Relaxed point defects in Si4AlC4N (Cmc21)

Each is one defect in a periodic cell, named by the atoms that it adds and removes. Nearby atoms may have rearranged, and its site needn't be the most stable one. Unless it was free, the lattice is the bulk crystal's, which may come from another functional.

One interstitial Cu atom (Al12C48CuN12Si48, charge -1), loosely relaxed in r2SCAN:
121
Lattice="0 0 -10.0887 9.2383 0 -5.0443 1.5397 -13.339 0" pbc="T T T"
C 9.238 -8.926 -13.254
C 7.699 -11.58 -13.245
C 9.239 -3.578 -13.241
C 7.699 -0.927 -13.25
N 7.691 -6.139 -13.133
Si 6.16 -12.464 -12.612
Si 9.239 -12.476 -12.633
Si 7.689 -9.784 -12.639
Si 7.699 -4.423 -12.581
Si 6.161 -1.786 -12.602
Si 9.236 -1.789 -12.604
Al 6.156 -7.102 -12.532
Al 9.238 -7.094 -12.545
C 9.239 -12.487 -10.773
C 7.658 -9.738 -10.772
C 3.098 -12.447 -10.704
C 6.163 -12.442 -10.733
C 4.617 -9.768 -10.725
C 4.619 -4.405 -10.723
C 7.698 -4.406 -10.719
C 3.086 -1.762 -10.712
C 6.156 -1.766 -10.71
C 9.244 -1.768 -10.711
N 3.082 -7.188 -10.615
N 6.157 -7.185 -10.61
N 9.241 -7.184 -10.642
Si 1.552 -11.564 -10.082
Si 4.638 -11.561 -10.083
Si 7.728 -11.537 -10.115
Si 3.102 -8.899 -10.051
Si 6.155 -8.909 -10.076
Si 9.235 -8.935 -10.09
Si 3.081 -3.544 -10.097
Si 6.158 -3.546 -10.097
Si 9.24 -3.547 -10.099
Si 1.547 -0.884 -10.085
Si 4.619 -0.869 -10.09
Si 7.702 -0.884 -10.104
Al 1.549 -6.224 -10.005
Al 4.62 -6.232 -10.011
Al 7.71 -6.243 -10.019
Cu 9.241 -10.685 -8.585
C 1.539 -11.578 -8.201
C 4.608 -11.575 -8.194
C 7.604 -11.63 -8.176
C 3.089 -8.917 -8.211
C 6.125 -8.907 -8.206
C 9.233 -8.799 -8.177
C 3.074 -3.574 -8.197
C 6.15 -3.573 -8.196
C 9.242 -3.574 -8.198
C 1.533 -0.907 -8.196
C 4.605 -0.906 -8.191
C 7.698 -0.936 -8.199
N 1.546 -6.14 -8.088
N 4.613 -6.134 -8.087
N 7.693 -6.125 -8.089
Si 3.079 -12.465 -7.571
Si 1.547 -9.784 -7.595
Si 4.607 -9.791 -7.576
Si 3.07 -1.783 -7.56
Si 6.146 -1.79 -7.563
Si 9.249 -1.79 -7.564
Si 9.236 -12.564 -7.484
Si 6.118 -12.475 -7.542
Si 7.609 -9.732 -7.495
Al 3.081 -7.1 -7.489
Al 6.152 -7.084 -7.495
Al 9.238 -7.043 -7.463
Si 1.54 -4.428 -7.535
Si 4.611 -4.421 -7.54
Si 7.695 -4.41 -7.541
C 3.078 -12.441 -5.696
C 6.143 -12.447 -5.656
C 4.623 -9.77 -5.68
C 1.578 -9.738 -5.726
C 1.544 -4.408 -5.675
C 4.62 -4.404 -5.678
C 7.697 -4.398 -5.68
C 3.077 -1.764 -5.667
C 6.153 -1.761 -5.673
C 9.245 -1.762 -5.674
C 9.239 -12.456 -5.636
C 7.689 -9.756 -5.643
N 3.085 -7.185 -5.566
N 6.16 -7.187 -5.57
N 9.239 -7.17 -5.545
Si 1.515 -11.544 -5.073
Si 3.082 -3.542 -5.054
Si 6.158 -3.539 -5.05
Si 9.238 -3.544 -5.052
Si 4.603 -11.566 -5.038
Si 7.688 -11.566 -5.038
Si 3.082 -8.913 -5.035
Si 6.141 -8.901 -5.011
Si 9.241 -8.898 -5.016
Al 1.532 -6.241 -4.977
Al 4.619 -6.229 -4.969
Al 7.694 -6.223 -4.962
Si 1.541 -0.868 -5.048
Si 4.611 -0.884 -5.035
Si 7.699 -0.909 -5.031
C 3.11 -8.91 -3.165
C 6.148 -8.919 -3.17
C 3.085 -3.569 -3.154
C 6.159 -3.571 -3.151
C 1.552 -0.906 -3.15
C 1.632 -11.634 -3.132
C 4.63 -11.577 -3.149
C 4.625 -0.905 -3.147
N 1.547 -6.126 -3.045
N 4.623 -6.133 -3.045
Si 3.118 -12.476 -2.502
Si 4.632 -9.791 -2.531
Si 1.547 -4.415 -2.497
Si 4.621 -4.419 -2.496
Si 3.088 -1.781 -2.516
Si 1.629 -9.734 -2.449
Al 3.088 -7.087 -2.449
C 1.554 -9.756 -0.598
C 1.543 -4.402 -0.636

One interstitial Cu atom (Al12C48CuN12Si48, atomic moments summing to 0.3 μB), loosely relaxed in r2SCAN:
121
Lattice="0 0 -10.0887 9.2383 0 -5.0443 1.5397 -13.339 0" pbc="T T T"
C 7.699 -11.578 -13.238
C 9.238 -8.927 -13.248
C 9.239 -3.576 -13.241
C 7.698 -0.919 -13.243
N 7.694 -6.137 -13.135
Si 6.159 -12.465 -12.62
Si 9.239 -12.473 -12.63
Si 7.692 -9.784 -12.636
Al 9.239 -7.09 -12.552
Si 7.699 -4.422 -12.584
Si 6.16 -1.788 -12.606
Si 9.237 -1.789 -12.605
Al 6.159 -7.096 -12.533
C 9.239 -12.474 -10.754
C 7.67 -9.744 -10.754
C 3.091 -12.446 -10.704
C 6.151 -12.447 -10.734
C 4.618 -9.767 -10.721
C 4.618 -4.404 -10.723
C 7.698 -4.402 -10.722
C 3.083 -1.764 -10.711
C 6.156 -1.764 -10.712
C 9.243 -1.766 -10.711
N 3.083 -7.189 -10.613
N 6.159 -7.185 -10.609
N 9.24 -7.173 -10.641
Si 1.551 -11.564 -10.081
Si 4.628 -11.559 -10.085
Si 7.691 -11.559 -10.128
Si 3.098 -8.899 -10.052
Si 6.154 -8.905 -10.074
Si 9.237 -8.891 -10.103
Si 3.08 -3.546 -10.097
Si 6.158 -3.545 -10.1
Si 9.241 -3.547 -10.099
Si 1.545 -0.887 -10.085
Si 4.618 -0.878 -10.09
Si 7.7 -0.888 -10.101
Al 1.548 -6.226 -10.009
Al 4.621 -6.228 -10.012
Al 7.703 -6.231 -10.018
Cu 9.239 -10.689 -8.619
C 1.54 -11.578 -8.195
C 4.608 -11.576 -8.193
C 7.612 -11.626 -8.172
C 3.084 -8.921 -8.206
C 6.123 -8.906 -8.205
C 9.236 -8.809 -8.181
C 3.075 -3.573 -8.196
C 6.15 -3.575 -8.199
C 9.242 -3.576 -8.197
C 1.535 -0.906 -8.193
C 4.606 -0.907 -8.191
C 7.697 -0.94 -8.197
N 1.545 -6.14 -8.091
N 4.612 -6.135 -8.088
N 7.693 -6.126 -8.088
Si 3.079 -12.466 -7.575
Si 1.546 -9.785 -7.592
Si 4.603 -9.792 -7.576
Si 3.072 -1.787 -7.56
Si 6.144 -1.795 -7.564
Si 9.249 -1.795 -7.563
Si 9.237 -12.574 -7.487
Si 6.12 -12.478 -7.548
Si 7.603 -9.727 -7.5
Al 3.08 -7.098 -7.489
Al 6.151 -7.08 -7.492
Al 9.238 -7.042 -7.466
Si 1.54 -4.426 -7.539
Si 4.613 -4.422 -7.54
Si 7.694 -4.412 -7.542
C 3.089 -12.448 -5.691
C 6.148 -12.445 -5.659
C 4.622 -9.768 -5.677
C 1.568 -9.744 -5.709
C 1.543 -4.405 -5.678
C 4.619 -4.404 -5.678
C 7.698 -4.401 -5.68
C 3.078 -1.765 -5.666
C 6.154 -1.762 -5.672
C 9.243 -1.763 -5.67
C 9.238 -12.454 -5.637
C 7.688 -9.756 -5.644
N 3.082 -7.187 -5.565
N 6.157 -7.188 -5.568
N 9.239 -7.177 -5.549
Si 1.549 -11.562 -5.084
Si 3.081 -3.545 -5.053
Si 6.158 -3.543 -5.054
Si 9.24 -3.546 -5.054
Si 4.612 -11.56 -5.039
Si 7.688 -11.564 -5.036
Si 3.085 -8.907 -5.031
Si 6.143 -8.899 -5.008
Si 9.239 -8.897 -5.014
Al 1.538 -6.232 -4.974
Al 4.618 -6.228 -4.968
Al 7.693 -6.224 -4.965
Si 1.542 -0.88 -5.044
Si 4.614 -0.886 -5.04
Si 7.698 -0.906 -5.032
C 3.114 -8.907 -3.162
C 6.154 -8.92 -3.162
C 3.085 -3.57 -3.152
C 6.16 -3.572 -3.153
C 1.625 -11.629 -3.127
C 4.629 -11.577 -3.149
C 1.551 -0.909 -3.146
C 4.624 -0.905 -3.149
N 1.547 -6.128 -3.045
N 4.625 -6.134 -3.044
Si 3.117 -12.479 -2.504
Si 4.635 -9.792 -2.531
Si 1.635 -9.728 -2.455
Si 1.547 -4.416 -2.498
Si 4.623 -4.419 -2.496
Si 3.089 -1.786 -2.516
Al 3.089 -7.081 -2.448
C 1.552 -9.757 -0.599
C 1.542 -4.403 -0.636

One interstitial Cu atom (Al24C96CuN24Si96, charge +1), relaxed in r2SCAN:
241
Lattice="-9.2383 0 10.0887 -9.2383 0 -10.0887 -7.6986 -13.339 0" pbc="T T T"
C -16.934 -11.576 -8.201
C -15.396 -8.934 -8.206
C -12.32 -3.576 -8.205
C -10.778 -0.897 -8.2
N -13.859 -6.148 -8.102
Si -15.398 -12.458 -7.574
Si -18.476 -12.445 -7.595
Si -16.934 -9.792 -7.584
Si -13.857 -9.795 -7.583
Si -13.869 -4.434 -7.57
Si -10.778 -4.434 -7.568
Si -12.32 -1.781 -7.587
Si -9.237 -1.782 -7.587
Al -15.397 -7.107 -7.498
Al -12.318 -7.107 -7.502
C -18.477 -12.393 -5.698
C -15.397 -12.438 -5.674
C -16.936 -9.762 -5.681
C -13.858 -9.767 -5.681
C -13.899 -4.432 -5.708
C -10.778 -4.425 -5.696
C -12.328 -1.757 -5.685
C -9.229 -1.757 -5.685
N -15.401 -7.2 -5.572
N -12.32 -7.198 -5.571
Si -12.389 -3.592 -5.132
Si -9.167 -3.593 -5.132
Si -15.418 -3.546 -5.058
Si -13.866 -0.875 -5.053
Si -7.69 -0.875 -5.052
Si -10.779 -0.796 -5.12
Si -13.855 -11.555 -5.044
Si -20.027 -11.54 -5.046
Si -16.927 -11.541 -5.046
Si -18.478 -8.912 -5.024
Si -15.397 -8.915 -5.025
Si -12.318 -8.92 -5.024
Al -13.867 -6.254 -4.973
Al -10.777 -6.256 -4.978
Al -16.94 -6.238 -4.975
Cu -10.776 -2.664 -3.774
C -10.778 -11.58 -3.15
C -18.478 -8.933 -3.162
C -15.397 -8.934 -3.162
C -12.319 -8.941 -3.163
C -9.235 -8.943 -3.163
C -15.407 -3.576 -3.156
C -6.15 -3.576 -3.156
C -13.885 -0.885 -3.152
C -7.672 -0.885 -3.152
C -4.613 -0.9 -3.151
C -20.021 -11.567 -3.15
C -16.934 -11.568 -3.15
C -13.855 -11.576 -3.15
C -12.373 -3.62 -3.135
C -9.183 -3.622 -3.135
C -10.779 -0.821 -3.126
N -13.868 -6.153 -3.047
N -10.777 -6.186 -3.042
N -7.687 -6.154 -3.047
N -16.94 -6.144 -3.048
Si -12.315 -12.458 -2.528
Si -21.565 -12.441 -2.522
Si -18.478 -12.413 -2.513
Si -15.39 -12.442 -2.522
Si -20.02 -9.784 -2.534
Si -16.936 -9.785 -2.535
Si -13.858 -9.795 -2.537
Si -10.777 -9.798 -2.539
Al -18.48 -7.104 -2.455
Al -15.407 -7.111 -2.45
Si -16.947 -4.428 -2.501
Si -13.891 -4.446 -2.488
Si -7.665 -4.447 -2.488
Si -15.417 -1.784 -2.52
Si -6.14 -1.784 -2.52
Si -12.403 -1.729 -2.45
Al -12.335 -7.126 -2.446
Al -9.22 -7.128 -2.447
Si -10.778 -4.531 -2.43
Si -9.154 -1.729 -2.45
C -24.636 -12.44 -0.632
C -21.558 -12.437 -0.626
C -18.477 -12.432 -0.623
C -15.396 -12.438 -0.626
C -12.317 -12.44 -0.632
C -9.238 -12.438 -0.632
C -23.096 -9.767 -0.635
C -20.018 -9.766 -0.633
C -16.937 -9.766 -0.633
C -13.858 -9.767 -0.635
C -10.778 -9.766 -0.637
C -7.697 -9.768 -0.637
C -20.017 -4.407 -0.639
C -16.938 -4.407 -0.638
C -13.863 -4.411 -0.632
C -10.778 -4.418 -0.605
C -7.693 -4.412 -0.632
C -4.619 -4.407 -0.639
C -18.478 -1.761 -0.629
C -15.4 -1.761 -0.627
C -12.326 -1.757 -0.596
C -9.231 -1.757 -0.596
C -6.156 -1.762 -0.627
C -3.079 -1.761 -0.63
N -21.557 -7.198 -0.53
N -18.477 -7.198 -0.53
N -15.397 -7.199 -0.526
N -12.32 -7.198 -0.522
N -9.236 -7.199 -0.522
N -6.158 -7.199 -0.527
Si -23.1 -11.555 0.001
Si -20.02 -11.552 0.006
Si -16.934 -11.553 0.006
Si -13.853 -11.556 0.001
Si -10.779 -11.556 -0.006
Si -7.698 -11.556 -0.006
Si -21.557 -8.914 0.021
Si -18.477 -8.915 0.021
Si -15.397 -8.916 0.022
Si -12.318 -8.919 0.023
Si -9.237 -8.921 0.022
Si -6.159 -8.917 0.02
Si -12.328 -3.553 0
Si -9.228 -3.553 -0.001
Si -18.477 -3.546 -0.022
Si -15.401 -3.545 -0.013
Si -6.155 -3.545 -0.013
Si -3.079 -3.546 -0.022
Si -16.94 -0.878 -0.007
Si -13.874 -0.871 0.015
Si -10.779 -0.868 0.011
Si -7.683 -0.872 0.015
Si -4.616 -0.878 -0.007
Si -1.54 -0.877 -0.012
Al -10.777 -6.258 0.091
Al -20.017 -6.241 0.06
Al -16.938 -6.242 0.062
Al -13.862 -6.243 0.076
Al -7.694 -6.244 0.075
Al -4.619 -6.241 0.062
C -23.098 -11.58 1.895
C -20.018 -11.58 1.898
C -16.935 -11.581 1.897
C -13.856 -11.58 1.895
C -10.781 -11.576 1.888
C -21.556 -8.935 1.883
C -18.476 -8.936 1.883
C -15.397 -8.936 1.883
C -12.319 -8.933 1.884
C -9.238 -8.935 1.884
C -18.474 -3.576 1.884
C -15.393 -3.571 1.885
C -12.318 -3.572 1.893
C -9.238 -3.573 1.893
C -6.163 -3.572 1.885
C -16.938 -0.9 1.889
C -13.863 -0.899 1.902
C -10.778 -0.898 1.899
C -7.693 -0.899 1.902
C -4.619 -0.9 1.889
N -20.016 -6.148 1.987
N -16.935 -6.149 1.987
N -13.858 -6.144 2
N -10.778 -6.147 2.007
N -7.698 -6.144 2
Si -21.558 -12.456 2.522
Si -18.477 -12.456 2.522
Si -15.395 -12.457 2.522
Si -12.317 -12.458 2.515
Si -20.016 -9.795 2.507
Si -16.937 -9.796 2.507
Si -13.858 -9.795 2.507
Si -10.78 -9.791 2.505
Si -16.925 -4.435 2.518
Si -13.856 -4.426 2.546
Si -10.778 -4.426 2.547
Si -7.701 -4.427 2.546
Si -15.401 -1.782 2.523
Si -12.32 -1.78 2.525
Si -9.237 -1.78 2.525
Si -6.156 -1.783 2.523
Al -18.475 -7.107 2.587
Al -15.396 -7.109 2.591
Al -12.32 -7.106 2.598
Al -9.237 -7.106 2.597
C -21.557 -12.439 4.417
C -18.477 -12.439 4.416
C -15.396 -12.44 4.417
C -12.319 -12.438 4.415
C -20.016 -9.767 4.409
C -16.936 -9.769 4.408
C -13.857 -9.768 4.409
C -10.781 -9.761 4.408
C -16.895 -4.433 4.381
C -13.85 -4.407 4.407
C -10.778 -4.404 4.407
C -7.707 -4.407 4.407
C -15.396 -1.762 4.419
C -12.317 -1.759 4.417
C -9.24 -1.76 4.417
C -6.16 -1.763 4.419
N -18.473 -7.199 4.518
N -15.391 -7.202 4.517
N -12.318 -7.196 4.521
N -9.239 -7.196 4.521
Si -20.016 -11.557 5.045
Si -16.937 -11.558 5.044
Si -13.86 -11.555 5.044
Si -15.377 -3.546 5.031
Si -12.313 -3.543 5.03
Si -9.243 -3.544 5.03
Si -13.853 -0.879 5.041
Si -10.778 -0.879 5.041
Si -7.703 -0.88 5.041
Si -18.474 -8.921 5.064
Si -15.395 -8.92 5.064
Si -12.32 -8.912 5.065
Al -16.926 -6.256 5.116
Al -13.855 -6.238 5.114
Al -10.779 -6.235 5.113
C -16.936 -11.582 6.938
C -13.861 -11.575 6.939
C -15.397 -8.937 6.926
C -12.32 -8.931 6.927
C -12.315 -3.573 6.932
C -9.241 -3.573 6.932
C -10.778 -0.9 6.936
C -7.705 -0.9 6.937
N -13.855 -6.144 7.04
N -10.779 -6.143 7.04
Si -16.934 -9.8 7.549
Si -18.476 -12.46 7.559
Si -15.399 -12.459 7.561
Si -13.859 -9.792 7.552
Al -15.387 -7.114 7.637
Al -12.316 -7.103 7.634
Si -13.848 -4.428 7.587
Si -10.778 -4.426 7.586
Si -12.313 -1.782 7.563
Si -9.243 -1.782 7.563
